Relaxed structures from a DFT study of an O vacancy near the interface of Al2O3 on GaN(0001)

They can include metastable forms and reference structures, such as a clean host or a free molecule. Learned potentials proposed many of the starting structures, and made any amorphous part.

A periodic cell (Al52Ga75H4N75O78, charge +2), relaxed in r2SCAN:
284
Lattice="11.4785 0 0 -0.4415 11.47 0 -0.3313 -0.3754 23.6772" pbc="T T T"
N 7.876 5.501 0.028
N 0.795 10.06 0.027
N 8.751 2.434 0.102
N 10.966 4.761 0.113
N 4.79 6.272 0.135
N 6.546 0.156 0.231
N 0.347 1.66 0.183
N 2.531 3.964 0.153
N 3.942 9.338 0.168
N 1.701 7.035 0.252
N 10.046 7.813 0.288
N 6.987 8.554 0.344
N 9.137 10.854 0.265
Ga 5.164 1.474 0.685
Ga 2.169 2.142 0.736
Ga 7.372 3.723 0.675
Ga 2.558 10.596 0.737
Ga 10.488 2.986 0.773
Ga 4.33 4.469 0.76
Ga 1.224 5.224 0.829
Ga 9.599 5.98 0.817
Ga 3.498 7.55 0.822
Ga 0.357 8.328 0.837
Ga 10.967 11.317 0.791
Ga 8.306 0.719 0.862
Ga 6.565 6.702 0.852
Ga 5.653 9.847 0.901
Ga 8.745 9.075 0.97
N 5.196 1.439 2.661
N 2.125 2.18 2.685
N 10.515 2.961 2.716
N 7.409 3.724 2.663
N 4.322 4.491 2.71
N 2.552 10.608 2.695
N 10.959 11.363 2.726
N 8.299 0.682 2.779
N 1.237 5.255 2.755
N 9.626 6.005 2.756
N 6.542 6.77 2.774
N 3.453 7.554 2.751
N 0.366 8.319 2.764
N 5.651 9.858 2.806
N 8.75 9.085 2.86
Ga 5.653 3.213 3.338
Ga 6.519 0.193 3.393
Ga 3.446 0.92 3.354
Ga 0.362 1.685 3.367
Ga 8.74 2.478 3.374
Ga 2.562 3.964 3.364
Ga 10.954 4.736 3.401
Ga 7.861 5.483 3.385
Ga 4.767 6.265 3.387
Ga 1.687 7.036 3.403
Ga 10.083 7.787 3.42
Ga 6.969 8.565 3.432
Ga 3.869 9.348 3.395
Ga 0.805 10.104 3.402
Ga 9.196 10.888 3.427
N 6.53 0.188 5.329
N 3.437 0.933 5.304
N 0.359 1.69 5.317
N 8.752 2.471 5.322
N 5.655 3.226 5.291
N 2.553 3.981 5.317
N 10.955 4.745 5.346
N 7.864 5.513 5.322
N 4.767 6.291 5.325
N 1.676 7.043 5.344
N 3.872 9.357 5.334
N 0.795 10.107 5.342
N 10.079 7.804 5.355
N 6.978 8.59 5.362
N 9.199 10.887 5.36
Ga 4.325 4.497 5.933
Ga -0.072 -0.081 6.004
Ga 8.301 0.687 5.972
Ga 5.195 1.452 5.957
Ga 2.116 2.2 5.975
Ga 10.521 2.959 5.984
Ga 7.418 3.735 5.957
Ga 1.239 5.259 5.989
Ga 9.625 6.021 5.976
Ga 6.543 6.794 5.957
Ga 3.44 7.569 5.964
Ga 0.36 8.325 5.996
Ga 8.761 9.094 5.982
Ga 5.643 9.874 5.968
Ga 2.553 10.633 5.985
N 8.306 0.681 7.917
N 5.183 1.462 7.899
N 2.108 2.209 7.934
N 10.53 2.955 7.942
N 7.426 3.746 7.9
N 4.324 4.518 7.873
N 9.618 6.031 7.918
N 6.554 6.82 7.893
N 3.436 7.587 7.907
N 0.36 8.328 7.946
N 8.78 9.104 7.925
N 5.641 9.893 7.91
N 2.543 10.646 7.93
N -0.059 -0.082 7.957
N 1.229 5.269 7.959
Ga 6.525 0.217 8.549
Ga 8.746 2.462 8.543
Ga 5.649 3.244 8.503
Ga 2.582 3.984 8.54
Ga 4.78 6.311 8.478
Ga 6.992 8.625 8.502
Ga 3.871 9.38 8.541
Ga 3.432 0.949 8.593
Ga 0.367 1.683 8.634
Ga 10.913 4.755 8.565
Ga 7.853 5.534 8.551
Ga 1.686 7.068 8.57
Ga 10.077 7.799 8.579
Ga 0.804 10.099 8.617
Ga 9.206 10.895 8.575
N 5.648 3.275 10.427
N 4.791 6.342 10.397
N 7.006 8.68 10.432
N 6.506 0.272 10.494
N 8.745 2.473 10.481
N 2.608 3.994 10.507
N 10.879 4.76 10.534
N 7.824 5.547 10.512
N 10.079 7.774 10.535
N 3.859 9.405 10.486
N 9.23 10.913 10.524
N 3.41 0.96 10.555
N 0.366 1.666 10.641
N 1.701 7.053 10.558
N 0.815 10.052 10.586
Ga 4.388 4.579 11.039
Ga 1.226 5.235 10.967
Ga 6.524 6.885 11.045
Ga 5.654 9.941 11.019
Ga 10.48 2.95 11.12
Ga 7.402 3.741 11.051
Ga 3.497 7.607 11.062
Ga 8.785 9.134 11.07
Ga 8.292 0.69 11.173
Ga 5.171 1.544 11.159
Ga 2.138 2.247 11.238
Ga 9.544 6.036 11.246
Ga 0.346 8.272 11.227
Ga 2.549 10.65 11.214
Ga -0.06 -0.163 11.288
H 8.339 0.666 12.711
O 1.043 5.059 12.796
O 6.613 7.402 12.811
O 5.4 10.018 12.842
O 4.875 1.933 12.948
O 7.329 3.418 12.896
O 4.775 4.786 12.885
O 3.904 7.515 12.859
O 9.091 9.016 12.911
O 1.836 2.533 13.101
O 10.38 3.025 13.069
O 9.047 6.159 13.118
O -0.233 10.779 13.099
O 2.582 10.942 13.117
O 0.217 7.941 13.161
Al 8.171 7.708 13.625
Al 5.619 3.35 13.712
Al 5.316 8.382 13.743
Al 0.463 3.641 13.769
Al 8.74 2.916 13.866
Al 4.021 6.065 13.885
Al 0.779 6.423 13.856
Al 4.234 10.928 13.852
Al 10.579 9.285 14.026
Al 1.579 -0.203 14.301
Al 2.76 2.566 14.633
O 2.374 6.265 14.67
O 8.601 1.371 14.78
O -0.325 5.301 14.797
O 6.983 8.627 14.837
Al 9.32 5.746 14.888
O 4.255 9.438 14.877
O 5.455 0.5 15.03
O 4.046 3.781 15.015
O 5.092 6.86 15.017
O 0.351 0.897 15.125
O 9.628 7.631 15.106
O 8.98 4.013 15.195
O 9.446 10.261 15.224
O 2.933 0.924 15.319
O 6.561 3.03 15.276
O 0.753 9.771 15.27
Al 10.098 0.524 15.358
O 1.245 3.286 15.425
Al 6.957 1.207 15.586
O 7.534 5.932 15.662
Al 7.958 9.647 15.934
Al 6.515 7.32 16.062
Al 7.474 4.228 16.312
Al 2.345 6.547 16.381
Al 4.419 0.921 16.488
Al 4.073 9.23 16.544
O 7.19 11.087 16.525
Al 0.563 1.954 16.645
Al -0.169 4.956 16.574
Al 4.419 4.103 16.726
O 2.578 8.249 16.818
O 10.289 1.327 16.904
Al 1.004 9.25 16.911
O 9.749 5.811 16.98
O 0.818 6.266 17.034
Al 9.626 7.597 16.986
O 7.969 8.28 17.097
O 6.081 1.442 17.227
O 3.802 2.526 17.286
O 5.319 8.077 17.269
O 3.549 5.694 17.351
O 10.836 8.838 17.443
O 3.9 10.771 17.398
O -0.156 3.473 17.535
O 5.96 4.589 17.466
O 8.486 3.789 17.798
Al 7.092 0.348 18.044
Al 9.551 2.428 18.038
O 1.458 1.406 18.14
Al 4.294 7.182 18.352
O 1.587 9.887 18.534
Al 9.073 5.334 18.688
O 8.448 1.124 18.77
Al 3.333 2.347 18.985
O 9.701 7.229 19.029
Al 10.267 9.219 19.123
Al 1.49 0 19.243
O 5.832 10.658 19.154
O 2.129 3.721 19.258
Al 5.91 4.614 19.305
O 3.695 8.623 19.289
O 8.652 10.004 19.307
Al 3.972 10.549 19.264
O -0.668 10.962 19.319
Al 0.291 3.425 19.38
O 10.695 4.923 19.487
O 3.386 0.606 19.568
O 10.524 2.159 19.552
O 4.573 5.955 19.588
O 1.672 6.609 19.562
Al 9.845 0.475 19.672
O 4.812 3.239 19.72
O 7.558 5.246 19.727
Al 2.842 5.274 19.684
Al 1.913 8.425 19.698
Al -0.212 6.627 19.832
Al 7.092 9.748 19.83
O 0.124 8.476 20.109
O 1.568 -0.297 21.137
O 3.953 10.547 21.213
O 6.713 2.007 21.346
O 0.569 3.594 21.304
O 9.236 0.535 21.383
O 3.376 2.253 21.549
O 5.843 4.727 21.5
O 3.039 5.076 21.458
O 2.074 8.63 21.49
O 7.177 9.582 21.541
Al 5.24 2.887 21.59
O 8.953 3.819 21.58
O 10.749 6.286 21.566
Al 3.169 0.42 21.653
Al 7.625 5.118 21.665
O 7.959 6.968 21.687
O 5.003 7.674 21.671
O 9.995 9.227 21.714
Al 0.483 9.57 21.78
Al 8.328 2.091 21.898
Al 10.61 4.477 21.908
Al 4.551 5.896 21.944
Al 2.219 3.565 21.991
Al 3.716 8.97 21.999
Al 9.618 7.504 22.146
Al 8.734 10.409 22.136
Al 6.656 8.033 22.235
H 0.011 1.268 22.838
H 6.231 -0.238 22.887
H 1.366 6.678 22.909
N 3.113 0.475 23.631
N 5.266 2.856 23.64

A periodic cell (Al52Ga75H4N75O78, charge +2), relaxed in r2SCAN:
284
Lattice="11.4785 0 0 -0.4415 11.47 0 -0.3313 -0.3754 23.6772" pbc="T T T"
N 8.755 2.495 0.131
N 2.558 4.021 0.06
N 10.973 4.785 0.083
N 3.981 9.369 0.101
N 0.853 10.095 0.054
N 9.184 10.892 0.121
N 0.359 1.704 0.17
N 1.713 7.071 0.214
N 6.991 8.63 0.212
N 6.544 0.209 0.277
N 10.067 7.822 0.298
Ga 5.173 1.516 0.694
Ga 2.175 2.212 0.72
Ga 7.383 3.795 0.685
Ga 4.355 4.525 0.668
Ga 6.587 6.797 0.75
Ga 2.591 10.63 0.742
Ga 10.975 11.34 0.748
Ga 8.351 0.713 0.811
Ga 10.515 3.024 0.782
Ga 1.244 5.257 0.782
Ga 9.618 6.01 0.814
Ga 3.518 7.586 0.752
Ga 0.376 8.363 0.833
Ga 8.76 9.137 0.89
Ga 5.675 9.88 0.882
N 4.341 4.527 2.635
N 8.322 0.702 2.742
N 5.206 1.476 2.661
N 2.137 2.219 2.67
N 10.528 2.989 2.714
N 7.416 3.76 2.652
N 1.249 5.279 2.717
N 9.638 6.025 2.748
N 6.555 6.812 2.696
N 3.47 7.579 2.695
N 2.579 10.632 2.693
N 10.972 11.388 2.7
N 0.382 8.342 2.757
N 8.758 9.117 2.799
N 5.664 9.878 2.786
Ga 3.457 0.95 3.348
Ga 5.656 3.251 3.323
Ga 2.582 4.001 3.336
Ga 4.787 6.298 3.34
Ga 6.538 0.216 3.37
Ga 0.376 1.705 3.355
Ga 8.748 2.497 3.355
Ga 10.971 4.763 3.393
Ga 7.863 5.526 3.362
Ga 1.706 7.058 3.377
Ga 10.088 7.818 3.392
Ga 6.987 8.591 3.404
Ga 3.888 9.362 3.383
Ga 0.819 10.131 3.386
Ga 9.211 10.908 3.407
N 6.538 0.199 5.313
N 3.444 0.946 5.299
N 0.367 1.702 5.308
N 8.756 2.483 5.308
N 5.658 3.243 5.277
N 2.565 3.998 5.294
N 10.965 4.76 5.337
N 7.866 5.533 5.302
N 4.777 6.305 5.289
N 1.689 7.054 5.324
N 10.084 7.82 5.334
N 6.987 8.601 5.34
N 3.883 9.364 5.323
N 0.805 10.12 5.331
N 9.206 10.896 5.346
Ga 7.423 3.751 5.944
Ga 4.332 4.516 5.925
Ga 6.546 6.809 5.95
Ga -0.065 -0.073 5.997
Ga 8.307 0.696 5.966
Ga 5.203 1.464 5.95
Ga 2.124 2.216 5.968
Ga 10.526 2.971 5.974
Ga 1.25 5.272 5.983
Ga 9.631 6.036 5.964
Ga 3.451 7.577 5.957
Ga 0.368 8.334 5.983
Ga 8.766 9.104 5.977
Ga 5.652 9.883 5.962
Ga 2.562 10.64 5.981
N 8.303 0.676 7.916
N 5.186 1.46 7.898
N 2.111 2.21 7.931
N 10.531 2.957 7.936
N 7.426 3.748 7.89
N 4.324 4.522 7.867
N 9.621 6.03 7.912
N 6.55 6.82 7.892
N 3.44 7.583 7.903
N 0.364 8.322 7.939
N 8.778 9.098 7.925
N 5.642 9.888 7.911
N 2.549 10.638 7.931
N -0.059 -0.087 7.952
N 1.235 5.269 7.956
Ga 8.746 2.461 8.534
Ga 5.647 3.246 8.503
Ga 2.584 3.984 8.549
Ga 7.855 5.534 8.549
Ga 4.778 6.309 8.494
Ga 6.99 8.621 8.517
Ga 6.521 0.209 8.562
Ga 3.432 0.942 8.594
Ga 0.366 1.68 8.63
Ga 10.919 4.756 8.569
Ga 1.692 7.064 8.579
Ga 10.08 7.795 8.582
Ga 3.874 9.369 8.556
Ga 0.806 10.093 8.619
Ga 9.207 10.888 8.578
N 5.639 3.266 10.429
N 4.783 6.328 10.418
N 6.491 0.246 10.519
N 8.741 2.459 10.474
N 2.606 3.98 10.519
N 10.885 4.749 10.548
N 7.824 5.535 10.513
N 10.079 7.757 10.543
N 6.997 8.66 10.455
N 3.856 9.377 10.509
N 9.223 10.89 10.529
N 3.399 0.936 10.559
N 0.358 1.648 10.636
N 1.706 7.038 10.571
N 0.81 10.033 10.591
Ga 7.398 3.726 11.048
Ga 1.23 5.224 11.001
Ga 10.476 2.935 11.123
Ga 4.383 4.565 11.075
Ga 6.516 6.862 11.064
Ga 3.497 7.583 11.12
Ga 8.78 9.111 11.088
Ga 5.643 9.914 11.066
Ga 8.288 0.676 11.17
Ga 5.154 1.534 11.173
Ga 2.129 2.228 11.239
Ga 0.347 8.248 11.245
Ga 2.543 10.626 11.229
Ga 9.541 6.018 11.262
Ga -0.507 11.287 11.293
H 8.342 0.651 12.707
O 1.094 5.05 12.84
O 6.575 7.331 12.846
O 4.799 1.985 12.93
O 7.318 3.393 12.887
O 4.763 4.798 12.927
O 3.867 7.465 12.939
O 9.062 8.95 12.929
O 5.362 9.921 12.897
O 1.796 2.481 13.101
O 10.37 3.016 13.07
O 9.026 6.104 13.138
O -0.253 10.741 13.105
O 2.565 10.856 13.147
O 0.217 7.892 13.179
Al 8.14 7.638 13.649
Al 5.593 3.346 13.713
Al 0.455 3.625 13.782
Al 5.306 8.302 13.825
Al 8.726 2.89 13.864
Al 0.809 6.4 13.927
Al 4.187 10.777 13.927
Al 3.982 6.021 13.983
Al 10.567 9.225 14.039
Al 1.101 11.21 14.324
Al 2.749 2.489 14.612
O 8.584 1.328 14.762
O -0.333 5.253 14.806
O 2.365 6.211 14.813
Al 9.303 5.703 14.917
O 6.952 8.525 14.883
O 5.425 0.458 14.984
O 4.023 3.7 15.02
O 4.274 9.35 15.017
O 9.623 7.586 15.128
O 0.291 0.829 15.181
O 6.553 2.99 15.24
O 8.965 3.96 15.219
O 5.038 6.809 15.162
O 9.426 10.201 15.214
O 2.897 0.847 15.327
O 0.711 9.704 15.269
Al 10.039 0.458 15.388
O 1.224 3.216 15.431
Al 6.935 1.172 15.528
O 7.509 5.885 15.681
Al 7.969 9.538 15.926
Al 6.493 7.253 16.185
Al 7.435 4.179 16.305
Al 4.424 0.845 16.477
O 7.188 10.982 16.476
Al 0.517 1.914 16.64
Al -0.189 4.928 16.578
Al 2.363 6.455 16.563
Al 4.351 3.992 16.739
Al 4.052 9.093 16.7
O 2.523 8.191 16.905
Al 0.956 9.195 16.917
O 10.168 1.241 16.962
O 9.714 5.75 16.97
Al 9.636 7.55 17.027
O 0.742 6.267 17.067
O 7.978 8.219 17.126
O 6.13 1.387 17.161
O 3.819 2.395 17.307
O 5.917 4.527 17.417
O 3.974 10.73 17.441
O -0.245 3.421 17.514
O 3.288 5.259 17.493
O 5.344 8.021 17.524
O 10.77 8.854 17.468
O 8.415 3.75 17.847
Al 7.025 0.173 17.956
Al 9.56 2.465 18.02
O 1.381 1.464 18.161
O 1.578 9.906 18.489
Al 9.081 5.337 18.69
O 8.264 0.919 18.967
Al 3.332 2.349 18.997
O 9.708 7.167 19.002
Al 1.494 0.013 19.2
Al 5.944 4.601 19.226
Al 4.944 7.687 19.212
Al 10.215 9.263 19.17
O -0.637 10.996 19.164
O 2.12 3.673 19.323
Al 3.983 10.704 19.323
Al 0.29 3.349 19.381
Al 2.884 5.314 19.366
O 3.696 8.866 19.449
O 5.751 10.951 19.354
O 10.713 4.882 19.481
O 1.696 6.654 19.506
Al 9.864 0.405 19.646
O 3.307 0.634 19.552
O 10.428 2.136 19.552
O 4.684 5.994 19.565
Al 1.888 8.466 19.644
O 4.899 3.187 19.702
O 7.547 5.319 19.701
Al -0.184 6.625 19.784
O 8.784 10.108 19.922
O 0.108 8.482 20.067
Al 7.32 0.114 20.562
O 1.522 -0.27 21.139
O 6.74 1.712 21.327
O 0.535 3.532 21.298
O 3.073 5.105 21.27
O 5.106 7.791 21.34
O 3.938 10.713 21.305
O 9.093 0.644 21.375
O 3.404 2.276 21.524
O 8.906 3.878 21.55
O 5.897 4.667 21.471
O 10.755 6.277 21.531
O 2.073 8.664 21.459
Al 5.249 2.847 21.56
Al 7.625 5.251 21.647
O 7.968 7.135 21.639
Al 3.097 0.474 21.718
O 6.993 10.046 21.654
Al 4.578 5.879 21.784
Al 0.508 9.574 21.814
Al 2.236 3.635 21.866
Al 10.615 4.488 21.871
Al 3.708 9.077 21.929
O 10.15 9.178 21.853
Al 8.796 10.344 21.89
Al 8.372 2.209 21.982
Al 6.702 8.341 22.067
Al 9.663 7.502 22.16
H 0.031 1.335 22.826
H 6.22 -0.261 22.944
H 1.365 6.719 22.871
N 5.313 2.874 23.577
N 3.107 0.532 23.658
N 7.567 5.189 23.663
N 4.488 5.965 23.666

A periodic cell (Al52Ga75H4N75O78, charge +1, net moment 1 μB), relaxed in r2SCAN:
284
Lattice="11.4785 0 0 -0.4415 11.47 0 -0.3313 -0.3754 23.6772" pbc="T T T"
N 7.869 5.549 0.007
N 0.827 10.087 0.047
N 8.722 2.488 0.129
N 2.526 4.016 0.07
N 10.942 4.783 0.092
N 4.775 6.302 0.093
N 9.156 10.89 0.091
N 0.329 1.699 0.165
N 1.688 7.066 0.233
N 6.971 8.611 0.192
N 3.931 9.377 0.171
N 6.509 0.196 0.311
N 10.042 7.815 0.314
Ga 5.139 1.515 0.707
Ga 2.15 2.207 0.711
Ga 7.344 3.789 0.697
Ga 4.317 4.507 0.712
Ga 10.946 11.329 0.727
Ga 8.329 0.702 0.801
Ga 10.485 3.02 0.775
Ga 1.217 5.25 0.787
Ga 9.585 6.004 0.82
Ga 6.561 6.79 0.767
Ga 3.489 7.581 0.791
Ga 0.35 8.361 0.833
Ga 2.557 10.634 0.757
Ga 8.721 9.13 0.87
Ga 5.657 9.846 0.894
N 8.3 0.693 2.737
N 5.181 1.467 2.676
N 2.112 2.211 2.67
N 10.504 2.981 2.712
N 7.392 3.749 2.667
N 4.312 4.51 2.677
N 1.225 5.271 2.727
N 6.536 6.803 2.719
N 3.442 7.572 2.731
N 2.549 10.632 2.712
N 10.946 11.38 2.689
N 9.614 6.017 2.757
N 0.36 8.337 2.762
N 8.734 9.113 2.791
N 5.645 9.864 2.803
Ga 0.351 1.695 3.347
Ga 5.634 3.239 3.338
Ga 2.552 3.99 3.348
Ga 6.517 0.205 3.368
Ga 3.43 0.946 3.354
Ga 8.726 2.487 3.354
Ga 10.947 4.754 3.393
Ga 7.842 5.516 3.369
Ga 4.766 6.288 3.352
Ga 1.679 7.05 3.387
Ga 10.064 7.814 3.385
Ga 6.971 8.582 3.411
Ga 3.863 9.359 3.39
Ga 0.791 10.126 3.386
Ga 9.188 10.899 3.399
N 6.523 0.192 5.314
N 3.426 0.941 5.306
N 0.349 1.694 5.304
N 8.74 2.473 5.31
N 5.644 3.234 5.29
N 2.545 3.989 5.306
N 10.947 4.751 5.339
N 7.851 5.522 5.312
N 4.762 6.296 5.302
N 1.668 7.045 5.333
N 10.066 7.812 5.333
N 6.974 8.592 5.347
N 3.866 9.359 5.331
N 0.784 10.113 5.333
N 9.189 10.889 5.342
Ga 4.316 4.507 5.928
Ga -0.083 -0.08 5.995
Ga 8.292 0.686 5.966
Ga 5.188 1.454 5.952
Ga 2.105 2.207 5.971
Ga 10.51 2.962 5.974
Ga 7.41 3.741 5.95
Ga 1.23 5.264 5.987
Ga 9.616 6.029 5.966
Ga 6.532 6.8 5.953
Ga 3.434 7.569 5.957
Ga 0.349 8.326 5.983
Ga 8.753 9.097 5.977
Ga 5.638 9.876 5.96
Ga 2.543 10.633 5.979
N -0.07 -0.095 7.95
N 8.295 0.668 7.916
N 5.177 1.452 7.897
N 2.099 2.201 7.932
N 10.522 2.95 7.935
N 7.419 3.738 7.897
N 4.315 4.512 7.869
N 9.613 6.021 7.913
N 6.543 6.813 7.894
N 3.429 7.574 7.902
N 0.352 8.314 7.938
N 8.771 9.091 7.924
N 5.635 9.882 7.908
N 2.536 10.63 7.927
N 1.222 5.26 7.957
Ga 8.741 2.451 8.541
Ga 5.638 3.236 8.504
Ga 2.574 3.978 8.546
Ga 4.77 6.3 8.49
Ga 6.983 8.616 8.514
Ga 3.865 9.363 8.546
Ga 6.512 0.203 8.561
Ga 3.424 0.933 8.588
Ga 0.354 1.67 8.631
Ga 10.91 4.747 8.575
Ga 7.848 5.526 8.552
Ga 1.681 7.056 8.578
Ga 10.072 7.787 8.585
Ga 0.794 10.084 8.617
Ga 9.198 10.88 8.581
N 5.637 3.256 10.429
N 4.782 6.319 10.411
N 6.997 8.658 10.447
N 6.485 0.245 10.513
N 3.399 0.926 10.548
N 8.743 2.448 10.479
N 2.603 3.974 10.509
N 7.823 5.528 10.514
N 10.077 7.749 10.542
N 3.855 9.37 10.491
N 9.221 10.883 10.53
N 0.351 1.635 10.631
N 10.882 4.74 10.553
N 1.702 7.028 10.563
N 0.807 10.02 10.584
Ga 7.398 3.717 11.047
Ga 1.229 5.216 11.006
Ga 10.477 2.925 11.137
Ga 4.38 4.556 11.07
Ga 6.515 6.858 11.057
Ga 3.494 7.58 11.101
Ga 8.779 9.105 11.092
Ga 5.64 9.911 11.058
Ga 8.281 0.666 11.176
Ga 5.146 1.527 11.176
Ga 2.127 2.216 11.218
Ga 2.543 10.614 11.215
Ga 9.542 6.012 11.268
Ga 0.346 8.237 11.252
Ga -0.506 11.272 11.3
H 8.313 0.616 12.711
O 1.107 5.039 12.843
O 6.588 7.344 12.828
O 4.778 1.985 12.936
O 7.326 3.381 12.877
O 4.771 4.789 12.913
O 3.873 7.478 12.91
O 9.079 8.946 12.927
O 5.362 9.936 12.881
O 1.824 2.464 13.064
O 10.392 3.009 13.08
O 9.043 6.11 13.14
O -0.238 10.714 13.102
O 2.576 10.837 13.116
O 0.235 7.867 13.172
Al 8.145 7.643 13.644
Al 5.606 3.338 13.729
Al 0.497 3.602 13.791
Al 5.312 8.321 13.811
Al 8.734 2.902 13.88
Al 4.006 6.037 13.948
Al 0.834 6.386 13.942
Al 4.194 10.808 13.925
Al 10.582 9.199 14.061
Al 1.137 11.163 14.316
Al 2.826 2.435 14.546
O 8.643 1.323 14.748
O -0.296 5.237 14.831
O 2.406 6.202 14.8
Al 9.337 5.718 14.922
O 6.981 8.555 14.855
O 5.5 0.457 14.964
O 4.092 3.649 15.005
O 4.27 9.369 14.989
O 5.082 6.818 15.088
O 9.674 7.601 15.12
O 0.395 0.802 15.172
O 6.626 2.983 15.22
O 8.988 3.987 15.211
O 9.456 10.226 15.214
O 2.998 0.793 15.271
O 0.728 9.657 15.258
Al 10.13 0.484 15.361
O 1.322 3.176 15.388
Al 6.999 1.162 15.53
O 7.537 5.908 15.671
Al 7.988 9.571 15.919
Al 6.509 7.281 16.151
Al 7.462 4.194 16.303
Al 4.492 0.844 16.464
O 7.21 11.002 16.489
Al 0.593 1.963 16.633
Al -0.165 5.001 16.625
Al 2.403 6.476 16.551
Al 4.359 3.977 16.732
Al 4.08 9.111 16.679
O 10.296 1.386 16.864
O 2.564 8.207 16.887
Al 0.978 9.154 16.917
O 9.731 5.787 16.986
O 0.75 6.395 16.996
Al 9.656 7.582 17.03
O 6.167 1.408 17.146
O 8.008 8.244 17.098
O 3.843 2.376 17.289
O 5.929 4.524 17.396
O 5.351 8.036 17.39
O 4.019 10.742 17.441
O -0.08 3.501 17.538
O 3.268 5.229 17.465
O 10.782 8.884 17.477
O 8.474 3.776 17.822
Al 7.097 0.243 17.979
Al 9.517 2.4 18.042
O 1.498 1.448 18.148
O 1.609 9.889 18.491
O 8.441 1.045 18.733
Al 9.073 5.344 18.7
Al 3.247 2.315 18.941
O 9.722 7.205 19.022
Al 1.509 -0.009 19.203
Al 5.894 4.657 19.212
Al 5.214 7.758 19.164
Al 10.231 9.27 19.18
O -0.638 11.022 19.154
Al 4.025 10.681 19.31
Al 0.285 3.411 19.389
O 2.123 3.69 19.362
Al 2.934 5.337 19.378
O 3.791 8.852 19.449
O 5.784 11.092 19.379
O 10.694 4.918 19.505
O 4.681 6.052 19.514
O 1.693 6.651 19.497
O 3.342 0.611 19.605
O 10.487 2.144 19.553
Al 1.968 8.455 19.647
Al 9.839 0.413 19.654
O 4.848 3.238 19.7
O 7.537 5.27 19.713
Al -0.178 6.656 19.815
O 8.801 10.119 19.934
O 0.142 8.509 20.085
Al 7.062 0.069 20.832
O 1.532 -0.282 21.138
O 8.918 0.637 21.326
O 0.515 3.564 21.316
O 3.064 5.123 21.3
O 6.643 1.748 21.38
O 4.014 10.706 21.363
O 5.845 4.705 21.519
O 2.088 8.678 21.464
O 3.38 2.282 21.557
Al 5.171 2.911 21.558
O 8.88 3.875 21.562
Al 7.585 5.244 21.645
O 10.761 6.291 21.557
Al 3.114 0.467 21.7
O 7.958 7.087 21.669
O 4.924 7.71 21.651
O 6.938 9.997 21.701
Al 0.502 9.555 21.791
Al 8.753 10.312 21.843
Al 2.217 3.65 21.863
Al 10.59 4.5 21.878
Al 4.525 5.915 21.89
O 10.125 9.159 21.852
Al 8.311 2.225 21.982
Al 6.62 8.258 21.994
Al 3.704 9.054 21.997
Al 9.637 7.49 22.175
H 0.014 1.34 22.821
H 1.352 6.712 22.89
H 6.121 -0.31 22.986
N 5.274 2.875 23.607
N 3.083 0.526 23.661
